Relaxed structures: amorphous SiO2/HfO2 with an oxide layer of 75% Na and 25% Be

Each slab has the added oxide between SiO2 below and HfO2 above. Learned potentials melted, quenched and relaxed it. DFT then relaxed only its middle, for up to 12 steps.

A slab (Be2Hf24Na6O101Si24), relaxed in r2SCAN:
157
Lattice="10.5 0 0 0 10.5 0 0 0 28" pbc="T T F"
O 0.125 0.099 5.154
O 0.422 7.996 5.211
O 2.744 9.601 5.361
O 8.546 9.056 5.457
O 8.246 1.367 5.578
Si 1.164 9.407 5.619
O 8.871 6.288 5.721
O 7.656 3.997 5.762
Si 9.131 0.048 5.86
Si 9.46 7.758 5.941
O 4.395 0.877 6.31
O 6.388 6.367 6.298
O 4.925 8.612 6.375
Si 7.702 5.45 6.497
Si 3.871 9.848 6.545
Si 7.792 2.586 6.568
O 3.899 6.18 7.018
O 3.931 3.467 7.122
Si 5.206 7.167 7.058
O 6.352 2.299 7.221
O 1.158 9.436 7.231
Si 4.771 2.083 7.354
O 9.299 10.493 7.49
O 9.624 7.905 7.577
O 8.867 2.793 7.779
Si 3.706 4.853 7.953
Si 10.282 9.322 8.037
O 7.91 5.144 8.102
O 3.472 9.816 8.133
O 5.641 7.363 8.623
O 2.251 5.004 8.652
O 4.45 1.598 8.867
Si 8.786 3.986 8.89
O 4.739 4.694 9.232
Si 3.821 0.236 9.444
O 10.191 4.602 9.383
O 10.401 9.354 9.645
Si 1.249 4.662 9.859
O 7.92 3.496 10.137
Si 5.438 7.586 10.206
O 8.086 10.457 10.17
O 2.491 0.633 10.281
O 4.947 10.001 10.34
O 1.652 3.217 10.454
O 3.814 7.523 10.58
O 10.455 1.244 10.664
O 6.667 8.514 10.686
Si 9.601 10.366 10.66
Si 5.046 4.889 10.818
O 1.425 6 10.789
O 6.313 1.383 10.946
O 6.01 6.197 10.936
Si 6.577 10.223 10.918
Si 1.496 1.696 11.021
Na 8.302 6.932 11.103
Si 7.039 2.741 11.269
Si 2.814 6.544 11.464
O 5.814 3.742 11.618
O 3.711 5.2 11.685
O 9.595 9.746 12.183
O 8.049 2.597 12.52
O 1.742 1.626 12.604
O 6.913 10.053 12.573
O 2.365 7.303 12.819
Si 8.28 9.333 13.152
O 1.253 4.282 13.276
O 8.249 7.754 13.284
Na 1.276 9.896 13.498
Be 1.165 2.714 13.553
Si 8.77 3.131 13.842
Na 6.333 6.49 13.817
O 10.164 2.267 14.047
O 8.718 4.699 14.118
O 4.604 7.893 14.166
Na 9.909 6.573 14.337
Si 3.122 7.399 14.315
Na 5.38 9.921 14.393
O 8.494 10.111 14.571
Si 1.818 4.649 14.712
O 3.042 5.79 14.87
O 2.086 8.384 15.127
O 8.024 2.634 15.228
O 2.031 3.07 15.266
Be 7.976 4.408 15.546
Hf 9.508 0.955 15.562
O 6.662 5.261 15.753
O 0.829 5.369 15.782
O 0.603 10.385 15.818
Na 6.387 2.256 16.547
O 5.498 0.2 16.873
O 8.64 4.607 17.006
Hf 1.835 9.291 17.059
O 8.312 0.515 17.167
O 2.783 0.725 17.227
O 3.366 4.223 17.187
O 3.258 7.654 17.186
O 5.902 7.79 17.244
O 8.415 7.892 17.207
Hf 1.97 2.633 17.285
Hf 2.114 5.943 17.28
Hf 7.19 6.168 17.368
O 10.498 2.055 17.482
Hf 6.907 9.491 17.605
O 0.767 7.391 17.733
O 0.989 4.369 18.258
O 0.314 9.731 18.484
Hf 4.38 0.664 18.596
O 5.479 2.438 18.553
Hf 9.578 4.164 18.65
O 5.755 5.706 18.707
Hf 4.475 7.728 18.743
Hf 9.681 7.943 18.736
Hf 9.515 0.764 18.759
Hf 4.503 4.115 18.819
O 3.111 9.398 19.089
O 5.648 9.532 19.143
O 2.986 2.469 19.177
O 3.158 6.011 19.206
O 8.674 6.031 19.152
O 8.561 2.522 19.269
O 8.34 9.535 19.252
O 4.308 0.74 20.858
O 9.56 0.742 20.87
O 4.308 4.247 20.863
O 9.559 4.244 20.871
O 4.307 7.74 20.86
O 9.56 7.739 20.87
O 1.781 0.74 21.056
O 7.033 0.741 21.06
O 1.778 4.244 21.051
O 7.034 4.242 21.06
O 1.778 7.738 21.056
O 7.032 7.742 21.063
Hf 2.897 2.493 21.338
Hf 2.898 5.991 21.343
Hf 2.896 9.489 21.34
Hf 8.15 2.491 21.351
Hf 8.15 5.993 21.354
Hf 8.148 9.492 21.352
Hf 5.558 0.74 22.445
Hf 5.562 4.242 22.448
Hf 5.558 7.741 22.449
Hf 0.315 0.74 22.451
Hf 0.316 4.241 22.452
Hf 0.313 7.739 22.454
O 4.265 2.492 22.812
O 9.52 2.491 22.825
O 4.264 6 22.821
O 9.517 5.997 22.831
O 4.265 9.493 22.813
O 9.521 9.493 22.824
O 1.463 2.494 22.867
O 6.707 2.491 22.872
O 1.462 5.987 22.874
O 6.706 5.99 22.876
O 1.463 9.488 22.873
O 6.707 9.492 22.876

A slab (Be2Hf24Na6O101Si24), relaxed in r2SCAN:
157
Lattice="10.5 0 0 0 10.5 0 0 0 28" pbc="T T F"
O 7.008 1.477 5.329
O 7.602 4.289 5.362
O 7.91 9.407 5.414
O 3.692 1.853 5.529
O 3.615 4.779 5.629
O 8.846 6.849 5.587
O 2.352 7.379 5.705
O 5.194 10.15 5.733
O 0.074 8.82 5.937
O 2.514 9.981 6.031
Si 6.789 10.482 5.973
Si 7.038 2.917 6.098
Si 9.007 8.393 6.14
Si 7.943 5.652 6.234
Si 3.836 0.393 6.283
Si 3.943 3.288 6.283
Si 1.629 8.667 6.425
Si 2.973 6.073 6.452
O 6.534 6.389 6.546
O 5.534 3.272 6.639
O 1.665 5.462 7.203
O 8.116 2.613 7.264
O 2.869 3.189 7.513
O 4.109 6.675 7.458
O 8.678 5.124 7.598
O 6.96 10.434 7.594
O 8.649 8.45 7.738
O 0.127 3.354 7.817
O 3.984 0.674 7.888
Si 5.672 6.67 7.878
Si 1.584 4.051 7.981
Si 9.042 3.619 8.112
O 1.655 8.47 8.051
Si 7.398 9.168 8.514
O 6.181 8.06 8.573
O 5.913 5.393 8.846
Si 3.754 0.705 9.535
O 8.674 3.382 9.645
O 1.702 4.272 9.583
Si 1.736 8.745 9.627
O 2.723 9.972 9.912
O 2.759 1.94 9.999
O 8.035 9.438 9.995
O 0.237 9.055 10.209
O 5.141 0.731 10.278
Na 6.37 2.571 10.309
Si 5.658 5.557 10.451
O 2.386 7.511 10.465
Si 1.786 3.035 10.638
O 9.032 7.031 10.66
O 4.955 6.973 10.755
Si 9.267 8.646 10.826
O 0.294 2.456 10.979
O 4.706 4.357 10.992
Si 9.283 3.076 11.149
O 7.042 5.383 11.237
Si 3.574 7.357 11.547
Si 8.506 5.912 11.717
Na 6.949 0.169 11.803
O 9.441 4.585 11.809
O 8.204 2.216 11.908
O 2.373 3.631 12.017
Si 3.723 4.452 12.331
O 3.932 8.711 12.357
O 9.18 9.079 12.361
Na 1.018 9.907 12.426
O 3.351 6.06 12.524
O 0.943 7.611 13.09
O 8.347 6.535 13.195
O 4.399 3.92 13.626
O 4.817 0.41 13.763
Si 3.958 9.497 13.793
Na 8.131 3.398 13.958
Hf 9.882 7.667 14.004
O 2.419 9.745 14.192
O 7.337 0.213 14.267
Na 6.369 6.943 14.411
Na 2.149 6.352 14.595
Be 5.346 3.775 14.779
Si 5.927 0.901 14.86
O 6.156 2.466 14.914
O 4.773 8.607 14.859
O 9.482 1.757 14.952
O 9.675 9.53 15.035
Si 8.729 0.336 15.052
O 10.337 6.001 15.163
O 5.838 5.019 15.519
Be 2.112 9.433 15.647
O 1.168 8.375 16.328
O 5.811 0.273 16.378
O 3.072 10.213 16.607
O 8.472 0.347 16.731
O 8.54 3.941 16.734
O 3.44 4.307 16.68
O 3.543 7.334 16.801
O 6.158 7.445 16.78
Hf 9.777 2.248 16.928
Hf 4.815 9.037 16.931
Hf 9.914 5.528 16.979
Hf 4.822 5.744 17.018
O 8.997 7.472 16.978
O 0.619 3.637 17.197
O 0.545 0.711 17.312
Hf 10.068 9.27 17.255
O 1.032 5.921 18.098
Hf 2.331 4.08 18.227
Hf 2.257 0.317 18.335
Hf 7.45 7.447 18.328
Hf 2.19 7.527 18.301
Hf 7.143 0.501 18.351
O 6.219 2.25 18.377
Hf 7.335 3.875 18.404
O 6.215 5.522 18.459
O 6.195 9.252 18.491
O 8.795 2.139 18.741
O 2.989 2.175 18.71
O 0.954 9.127 18.737
O 8.726 5.655 18.795
O 3.571 9.172 18.802
O 8.694 9.235 18.815
O 3.487 5.742 18.85
O 2.311 0.444 20.459
O 7.561 0.427 20.458
O 2.312 3.938 20.452
O 7.561 3.928 20.453
O 2.311 7.446 20.455
O 7.561 7.431 20.456
O 4.84 3.935 20.648
O 4.84 7.438 20.65
O 4.84 0.435 20.651
O 10.09 0.438 20.654
O 10.09 3.935 20.654
O 10.088 7.44 20.655
Hf 3.725 2.186 20.937
Hf 8.976 2.185 20.94
Hf 3.728 5.687 20.934
Hf 8.978 5.684 20.939
Hf 3.724 9.188 20.941
Hf 8.974 9.187 20.943
Hf 1.061 0.44 22.045
Hf 6.31 0.43 22.043
Hf 1.066 3.938 22.04
Hf 6.313 3.93 22.038
Hf 1.063 7.441 22.042
Hf 6.311 7.431 22.041
O 2.359 2.193 22.414
O 7.605 2.179 22.411
O 2.361 5.69 22.406
O 7.61 5.675 22.411
O 2.356 9.192 22.416
O 7.605 9.176 22.417
O 5.164 2.183 22.465
O 10.415 2.19 22.47
O 5.168 5.684 22.462
O 10.421 5.689 22.465
O 5.163 9.183 22.469
O 10.414 9.192 22.471

A slab (Be2Hf24Na6O101Si24), relaxed in r2SCAN:
157
Lattice="10.5 0 0 0 10.5 0 0 0 28" pbc="T T F"
O 0.666 5.363 5.281
O 9.705 2.914 5.363
O 4.953 0.424 5.721
O 2.442 7.147 5.65
O 10.183 0.298 5.79
O 7.594 1.298 5.801
O 0.193 8.203 5.887
O 2.316 9.972 5.887
Si 9.18 1.547 6.139
Si 10.303 4.247 6.096
O 4.221 5.457 6.129
Si 0.956 6.766 6.104
O 5.508 2.968 6.256
O 4.506 8.368 6.349
Si 6.073 1.426 6.403
O 6.653 5.391 6.394
Si 0.749 9.684 6.353
Si 3.874 9.891 6.424
O 9.153 5.271 6.555
Si 3.725 6.947 6.586
Si 5.353 4.503 6.773
O 0.578 3.699 7.417
Si 7.882 5.614 7.399
O 9.308 1.839 7.738
O 0.909 6.389 7.703
O 6.154 0.969 7.969
O 7.91 7.113 8.05
O 0.769 9.697 7.986
O 3.804 10.355 7.988
O 3.369 6.848 8.183
O 5.13 4.514 8.395
Si 10.492 2.656 8.513
O 7.689 4.542 8.621
Si 4.909 0.551 8.938
O 1.204 1.643 8.891
Si 2.011 6.292 8.889
Si 1.109 0.029 9.302
Si 6.358 4.59 9.516
Si 7.533 7.224 9.688
O 9.749 3.29 9.841
O 5.003 9.682 9.892
O 2.618 5.286 10.05
O 6.332 6.142 10.045
O 2.34 9.839 10.021
O 4.437 1.623 10.076
O 1.319 7.228 10.06
O 10.333 0.058 10.217
O 7.265 8.698 10.334
Na 2.497 3.108 10.565
O 6.871 3.448 10.554
Si 3.679 9.311 10.768
Si 8.443 2.981 10.933
O 8.691 6.968 10.879
O 8.471 1.403 11.18
Si 2.381 6.624 11.19
O 3.594 7.721 11.153
Na 10.176 5.565 11.583
Si 9.72 0.456 11.652
Si 8.175 8.368 11.702
Si 4.334 1.321 11.802
O 9.299 9.451 12.101
O 3.705 10.282 12.053
O 8.87 3.819 12.217
O 5.801 1.075 12.396
O 3.416 2.436 12.389
O 1.707 6.011 12.44
O 0.203 1.009 12.761
O 7.538 8.296 13.155
Na 5.695 7.172 13.326
O 7.847 0.539 13.786
Be 1.23 5.474 13.843
Si 9.08 4.074 13.878
O 10.255 5.176 13.853
Be 8.373 9.592 13.865
Si 6.312 0.923 13.958
O 3.537 7.524 13.967
Na 3.502 9.637 14.287
O 7.69 4.626 14.453
O 5.857 2.344 14.591
Na 3.078 2.693 14.648
O 9.583 2.748 14.637
O 5.022 5.484 14.608
Hf 0.04 1.002 14.825
O 2.385 5.148 14.802
Si 3.627 6.27 14.898
O 9.526 9.735 14.942
O 5.619 10.308 14.935
O 1.91 0.463 15.249
Hf 6.035 4.017 15.519
O 3.527 6.518 16.509
O 1.01 3.244 16.619
O 4.082 3.621 16.655
O 7.417 8.475 16.738
Na 9.322 4.601 16.784
O 0.579 5.926 16.838
O 7.303 3.61 16.933
O 0.516 8.636 16.928
O 3.917 9.174 16.867
Hf 9.149 9.599 17.008
Hf 5.873 9.926 16.977
O 10.474 0.721 17.061
Hf 2.202 4.904 17.068
Hf 2.054 9.977 17.138
O 7.734 0.521 17.381
O 5.378 1.166 17.79
O 2.405 1.107 18.21
O 5.658 6.345 18.221
Hf 0.625 2.293 18.263
Hf 3.963 7.476 18.324
Hf 7.338 2.305 18.352
Hf 4.025 2.505 18.356
O 9.038 6.269 18.389
Hf 0.42 7.186 18.369
Hf 7.36 7.277 18.455
O 9.252 3.013 18.736
O 2.318 6.243 18.673
O 2.232 3.607 18.831
O 9.2 8.806 18.849
O 5.726 8.872 18.804
O 2.228 8.808 18.851
O 5.712 3.422 18.971
O 0.465 2.339 20.511
O 3.968 2.336 20.507
O 7.467 2.34 20.506
O 0.474 7.589 20.493
O 3.968 7.587 20.504
O 7.467 7.59 20.497
O 0.473 4.864 20.696
O 3.971 4.864 20.697
O 7.471 4.867 20.694
O 0.472 10.119 20.69
O 3.973 10.115 20.703
O 7.469 10.117 20.697
Hf 2.222 3.748 20.99
Hf 5.721 3.75 20.985
Hf 9.22 3.752 20.991
Hf 2.22 9.001 20.982
Hf 5.721 9.002 20.987
Hf 9.221 9.005 20.976
Hf 0.47 1.084 22.091
Hf 3.972 1.087 22.092
Hf 7.471 1.088 22.09
Hf 0.474 6.341 22.079
Hf 3.972 6.335 22.087
Hf 7.472 6.34 22.082
O 9.222 7.635 22.447
O 2.22 2.381 22.466
O 5.719 2.381 22.461
O 9.214 2.384 22.468
O 2.223 5.19 22.512
O 5.722 5.188 22.51
O 9.223 5.195 22.51
O 2.215 7.633 22.457
O 5.724 7.63 22.459
O 2.217 10.438 22.511
O 5.723 10.438 22.518
O 9.223 10.44 22.507

A slab (Be2Hf24Na6O101Si24), relaxed in r2SCAN:
157
Lattice="10.5 0 0 0 10.5 0 0 0 28" pbc="T T F"
O 9.567 7.525 5.13
O 6.724 8.22 5.109
O 1.742 6.793 5.586
O 4.538 7.1 5.63
Si 8.147 7.855 5.898
Si 5.357 8.448 6.047
Si 0.199 6.823 6.109
O 7.968 3.675 6.279
O 10.166 5.298 6.358
Si 3.17 6.574 6.358
O 4.016 9.436 6.389
O 6.979 1.038 6.571
O 5.403 3.307 6.559
O 3.407 5.007 6.61
O 7.877 6.436 6.743
O 8.493 9.266 6.68
Si 6.842 2.643 6.907
Si 8.683 5.002 6.964
O 6.141 8.973 7.404
Si 7.304 10.127 7.392
Si 4.506 4.257 7.526
O 0.11 7.643 7.511
O 3.148 7.397 7.763
Si 3.329 9.028 7.838
O 1.824 9.548 8.087
Na 1.125 2.074 8.228
O 5.345 5.358 8.439
O 6.963 2.756 8.517
O 3.683 3.305 8.537
O 8.854 4.557 8.538
Si 0.592 8.653 8.674
O 7.638 0.006 8.918
O 1.24 4.125 8.978
O 9.391 1.949 9.164
O 4.172 9.455 9.154
O 10.077 9.801 9.158
Si 8.31 3.195 9.293
Si 2.668 4.183 9.624
Si 8.973 0.398 9.698
Na 10.311 5.571 9.818
O 3.365 5.671 9.848
Si 4.974 5.88 9.92
O 1.116 7.774 9.932
O 5.502 7.401 10.044
Si 4.931 8.861 10.524
O 8.05 3.556 10.807
O 5.964 10.04 10.875
O 5.677 4.863 10.96
O 8.465 0.538 11.205
O 2.647 3.712 11.196
Si 0.855 7.458 11.561
Si 7.106 4.595 11.685
O 1.007 5.814 11.666
O 7.892 5.982 11.695
O 9.891 7.997 11.75
O 4.185 8.459 11.912
Si 7.051 0.058 12.001
Si 2.205 4.84 12.322
O 3.407 5.925 12.631
O 1.852 8.045 12.675
O 6.35 1.285 12.814
O 7.466 9.281 12.819
Hf 8.312 7.512 12.905
Si 3.382 7.543 13.022
O 6.904 3.832 13.073
Na 10.337 2.582 13.561
O 1.627 4.044 13.565
Si 7.025 2.402 13.885
O 8.463 1.758 14.17
O 9.455 6.622 14.345
O 6.998 7.034 14.352
O 1.559 1.582 14.533
Be 2.297 2.952 14.515
O 3.756 7.565 14.563
Na 5.281 5.523 14.915
Na 5.046 0.675 15.103
Na 1.121 6.735 15.194
O 6.304 2.564 15.318
O 3.465 3.356 15.348
Si 8.138 6.371 15.317
O 0.372 9.695 15.345
O 3.109 10.031 15.262
Si 1.648 0.215 15.384
Be 8.165 0.96 15.553
O 7.653 4.881 15.556
O 7.262 10.223 15.678
Hf 3.811 8.488 16.51
O 8.401 7.204 16.691
O 5.563 7.422 16.734
O 8.579 1.874 16.785
O 2.172 5.602 16.902
O 1.507 0.485 17.033
Hf 7.209 3.569 17.034
O 1.895 8.135 17.03
Hf 3.364 3.994 17.18
O 5.322 4.666 17.17
Hf 6.962 8.969 17.19
O 5.077 9.982 17.18
Hf 0.235 9.255 17.41
O 9.171 4.403 17.49
O 1.385 3.211 17.587
O 8.83 9.747 17.611
O 3.684 2.258 18.243
Si 10.471 3.734 18.206
O 6.73 2.179 18.483
O 10.477 7.496 18.535
O 3.781 7.59 18.511
Hf 8.575 0.996 18.61
Hf 5.4 6.276 18.554
Hf 8.739 6.345 18.633
Hf 1.98 6.619 18.584
Hf 5.113 0.862 18.701
Hf 1.793 1.397 18.761
O 7.097 7.509 18.846
O 10.171 2.366 19.021
O 7.132 4.972 18.994
O 3.515 5.104 19.117
O 6.901 10.231 19.081
O 0.225 10.388 19.123
O 0.247 5.031 19.168
O 3.348 10.468 19.215
O 1.768 0.987 20.785
O 5.28 0.988 20.783
O 8.774 0.994 20.783
O 1.777 6.236 20.778
O 5.272 6.239 20.78
O 8.772 6.241 20.777
O 1.774 3.707 20.974
O 5.273 3.709 20.97
O 8.773 3.714 20.978
O 1.771 8.959 20.975
O 5.273 8.961 20.979
O 8.772 8.964 20.974
Hf 0.025 4.825 21.261
Hf 3.523 4.825 21.261
Hf 7.022 4.827 21.26
Hf 0.022 10.079 21.267
Hf 3.522 10.073 21.266
Hf 7.023 10.079 21.267
Hf 1.772 2.24 22.368
Hf 5.274 2.241 22.365
Hf 8.773 2.241 22.369
Hf 1.772 7.487 22.364
Hf 5.272 7.488 22.366
Hf 8.772 7.491 22.362
O 0.02 0.946 22.743
O 3.525 0.944 22.735
O 7.027 0.946 22.743
O 0.025 6.195 22.732
O 3.523 6.192 22.736
O 7.022 6.196 22.735
O 0.024 3.388 22.792
O 3.524 3.386 22.791
O 7.02 3.389 22.789
O 0.021 8.636 22.791
O 3.519 8.635 22.794
O 7.023 8.637 22.792

A slab (Be2Hf24Na6O101Si24), relaxed in r2SCAN:
157
Lattice="10.5 0 0 0 10.5 0 0 0 28" pbc="T T F"
O 8.241 4.316 5.292
O 5.349 4.508 5.424
O 0.232 5.026 5.411
O 10.277 2.437 5.813
O 2.716 5.594 5.825
O 0.695 7.567 5.881
Si 9.689 3.949 5.997
Si 6.854 4.629 6.106
O 0.072 10.287 6.06
Si 1.188 6.043 6.229
O 2.595 9.152 6.24
O 8.18 1.117 6.254
Si 3.985 4.705 6.35
O 5.634 1.477 6.473
Si 0.996 9.025 6.548
Si 9.772 1.103 6.612
O 3.477 3.138 6.588
O 6.851 6.189 6.616
O 5.046 8.304 7.053
Si 7.044 1.832 7.168
Si 4.295 1.884 7.286
O 6.988 3.467 7.258
Si 3.743 9.258 7.39
O 3.729 0.395 7.603
O 9.613 4.097 7.625
O 4.532 5.652 7.6
Si 5.669 6.847 7.556
O 0.929 5.877 7.84
O 0.747 9.041 8.159
O 9.845 1.242 8.263
O 7.288 1.22 8.665
O 4.702 2.615 8.67
Si 10.188 5.199 8.663
O 3.22 8.6 8.783
O 8.946 6.193 8.947
O 6.398 7.083 8.981
Si 1.694 8.648 9.422
Si 8.814 1.54 9.493
O 2.252 1.698 9.785
Si 7.74 6.808 9.834
Si 3.761 2.34 10.009
O 0.382 4.806 10.065
O 8.545 2.843 10.35
O 1.285 7.309 10.253
O 9.966 0.747 10.52
O 3.507 3.856 10.466
O 1.659 9.8 10.554
Si 1.138 0.869 10.703
O 8.009 8.189 10.667
O 7.27 5.678 10.896
O 4.621 1.471 11.068
Si 0.843 5.979 11.092
O 4.602 5.934 11.626
O 6.08 9.887 11.593
Si 3.501 4.748 11.759
Be 8.173 2.933 11.853
O 2.112 5.502 11.973
Si 6.181 5.95 12.042
Si 7.236 8.78 12.01
Na 3.908 8.964 11.964
Si 5.744 0.93 12.148
O 10.149 6.203 12.144
O 1.306 1.291 12.207
O 7.077 1.813 12.286
O 6.366 7.471 12.595
Na 9.963 10.463 12.73
O 8.97 3.809 12.921
O 6.351 4.587 12.928
O 3.825 3.766 13.023
O 8.168 9.375 13.128
Si 9.634 5.219 13.383
O 4.955 0.755 13.569
Be 1.268 1.567 13.711
Si 5.155 3.944 13.902
O 8.363 6.003 14.094
O 3.334 9.291 14.115
Na 7.923 1.012 14.41
Si 3.646 0.294 14.547
O 2.535 1.456 14.525
O 10.434 1.467 14.497
O 0.284 5.223 14.528
Na 2.729 7.211 14.643
O 6.041 2.924 14.791
O 5.074 5.262 14.831
Na 8.067 8.051 14.871
Hf 7.391 4.681 15.204
O 4.135 0.387 16.175
O 8.9 3.958 16.211
O 6.793 0.531 16.298
Hf 0.336 1.424 16.439
O 1.342 7.114 16.448
Na 5.235 8.868 16.437
O 1.493 10.225 16.437
O 9.365 7.144 16.546
O 9.404 10.283 16.49
O 0.973 3.418 16.628
Hf 0.168 5.315 16.574
O 6.881 6.191 16.593
O 3.964 6.983 16.552
O 3.924 3.536 16.651
Hf 5.481 1.927 16.915
Hf 4.965 5.331 16.866
Hf 0.217 8.729 17.026
O 6.48 3.824 17.116
O 6.953 8.73 17.808
Hf 7.924 0.009 17.91
Hf 2.883 10.441 18.026
Hf 8.194 3.348 18.12
Hf 2.501 3.425 18.055
O 1.574 5.289 18.149
Hf 2.713 7.094 18.109
Hf 8.068 7.139 18.061
O 1.663 1.589 18.162
O 9.436 1.781 18.191
O 4.187 1.643 18.505
O 6.881 1.756 18.45
O 9.187 5.217 18.468
O 1.555 8.767 18.49
O 4.069 8.804 18.526
O 4.107 5.333 18.631
O 9.371 8.733 18.587
O 8.202 -0.001 20.189
O 2.954 3.503 20.188
O 8.203 3.497 20.189
O 2.953 6.998 20.188
O 8.202 7 20.188
O 2.952 10.497 20.187
O 0.233 3.498 20.384
O 5.481 3.498 20.386
O 0.231 6.994 20.385
O 5.481 7 20.384
O 0.229 10.496 20.385
O 5.482 10.499 20.385
Hf 4.37 1.748 20.669
Hf 9.618 1.748 20.671
Hf 4.368 5.249 20.671
Hf 9.618 5.245 20.672
Hf 4.368 8.749 20.67
Hf 9.617 8.745 20.67
Hf 1.706 3.497 21.775
Hf 6.955 3.497 21.775
Hf 1.705 6.995 21.775
Hf 6.954 6.998 21.774
Hf 1.704 10.496 21.772
Hf 6.956 10.498 21.776
O 3.002 1.749 22.14
O 8.252 1.751 22.146
O 8.249 5.249 22.143
O 3.001 5.251 22.147
O 3.002 8.748 22.145
O 8.253 8.748 22.147
O 0.56 1.748 22.198
O 5.81 1.747 22.2
O 0.558 5.246 22.201
O 5.808 5.249 22.198
O 0.561 8.746 22.195
O 5.811 8.75 22.197

A slab (Be2Hf24Na6O101Si24), relaxed in r2SCAN:
157
Lattice="10.5 0 0 0 10.5 0 0 0 28" pbc="T T F"
O 6.974 1.133 5.127
O 4.211 0.313 5.308
O 9.504 0.503 5.317
O 8.792 3.213 5.317
O 1.548 0.157 5.351
Si 8.408 1.641 5.716
O 10.424 8.464 5.845
Si 5.689 0.572 5.978
Si 2.854 0.858 6.024
O 9.564 5.928 5.965
Si 0.152 10.073 6.011
O 3.076 2.492 6.099
O 7.142 5.053 6.244
Si 8.686 4.574 6.262
O 6.045 9.573 6.472
Si 9.586 7.378 6.742
O 8.088 7.968 6.842
O 4.683 4.481 6.861
O 5.433 1.809 7.015
Si 4.251 2.934 7.16
Si 5.97 5.375 7.308
O 8.391 1.663 7.351
O 5.741 6.997 7.387
Si 6.633 8.383 7.385
O 2.651 0.529 7.634
O 0.215 10.229 7.646
O 0.504 2.255 7.689
O 9.149 4.119 7.756
Si 9.465 2.589 8.153
Si 1.196 0.878 8.268
O 10.138 7.206 8.276
O 3.826 2.789 8.7
O 6.43 4.784 8.743
O 6.766 9.087 8.827
O 9.438 2.474 9.746
O 1.723 0.65 9.797
Si 10.427 6.899 9.82
O 3.895 9.261 9.786
Si 5.574 9.569 9.919
Si 3.469 3.634 10.036
O 5.515 0.697 10.107
O 1.917 4.04 10.153
O 4.377 4.962 10.245
O 1.512 6.659 10.239
Si 6.004 4.998 10.287
O 10.037 5.415 10.511
O 9.743 8.107 10.614
Si 2.656 10.051 10.593
O 9.764 0.196 10.748
O 6.603 6.402 10.776
Si 1.14 5.199 10.965
Si 9.7 1.77 11.212
O 3.877 2.652 11.239
O 6.606 3.835 11.246
O 6.12 8.952 11.293
Si 4.708 1.279 11.4
O 1.487 9.21 11.378
Si 10.321 9.375 11.437
O 3.495 0.27 11.806
O 8.286 1.988 12.004
Si 6.326 7.491 11.978
O 0.372 2.226 12.148
Si 6.933 2.721 12.403
O 1.444 5.184 12.549
Na 8.535 5.165 12.515
O 5.773 1.578 12.553
O 5.022 7.082 12.762
O 7.731 7.511 12.802
Na 2.615 7.596 12.801
O 9.737 9.335 12.941
O 10.235 6.888 13.243
Na 2.217 1.811 13.371
Si 9.09 7.987 13.613
O 7.031 3.39 13.851
Si 0.536 5.609 13.929
Be 4.742 7.525 14.236
O 9.929 4.566 14.329
O 3.847 8.773 14.353
Na 9.963 2.343 14.469
O 1.565 6.147 15.041
O 8.726 8.113 15.121
O 5.366 6.683 15.305
O 5.259 0.789 15.423
Hf 6.642 2.145 15.441
O 8.265 1.115 15.522
O 2.194 0.982 15.556
Na 6.926 9.528 15.576
Hf 3.641 10.07 15.816
Na 8.629 5.268 16.2
Be 8.875 8.139 16.692
O 2.399 8.684 16.845
O 7.318 3.068 16.989
Hf 1.682 6.792 16.978
O 10.466 2.742 17.122
O 3.263 3.254 17.132
O 4.984 9.023 17.087
Hf 5.475 6.935 17.186
O 10.316 7.539 17.224
O 7.372 7.648 17.268
O 8.893 9.628 17.335
Hf 1.905 1.759 17.46
Hf 8.911 1.219 17.557
O 3.546 6.484 17.86
O 3.224 0.317 18.054
O 5.667 5.157 18.128
O 0.298 0.459 18.244
O 1.362 5.24 18.212
O 7.15 0.57 18.343
O 8.735 5.014 18.475
Hf 3.664 4.303 18.681
Hf 3.524 8.964 18.671
Hf 10.482 9.034 18.701
Hf 7.124 9.16 18.736
Hf 7.052 3.878 18.818
Hf 10.417 4.003 18.781
O 1.734 8.104 19.245
O 8.797 2.548 19.261
O 1.796 2.851 19.27
O 5.199 3.008 19.312
O 5.355 8.111 19.288
O 8.789 8.245 19.405
O 0.028 4.018 20.922
O 3.52 4.018 20.919
O 7.031 4.016 20.922
O 0.027 9.266 20.915
O 3.524 9.265 20.914
O 7.032 9.265 20.916
O 0.024 1.489 21.117
O 3.522 1.489 21.114
O 7.028 1.488 21.111
O 0.023 6.737 21.115
O 3.526 6.738 21.115
O 7.024 6.736 21.111
Hf 1.774 2.605 21.406
Hf 5.275 2.602 21.398
Hf 8.776 2.606 21.404
Hf 1.774 7.852 21.397
Hf 5.276 7.852 21.399
Hf 8.775 7.854 21.397
Hf 0.024 0.014 22.502
Hf 3.523 0.013 22.501
Hf 7.027 0.017 22.501
Hf 0.024 5.267 22.508
Hf 3.523 5.266 22.506
Hf 7.024 5.268 22.505
O 1.773 1.16 22.932
O 5.275 1.161 22.924
O 8.774 1.163 22.931
O 1.776 3.97 22.882
O 5.271 3.971 22.87
O 8.78 3.972 22.881
O 1.773 6.414 22.929
O 5.276 6.414 22.932
O 8.771 6.415 22.929
O 1.777 9.217 22.871
O 5.276 9.22 22.87
O 8.778 9.22 22.872
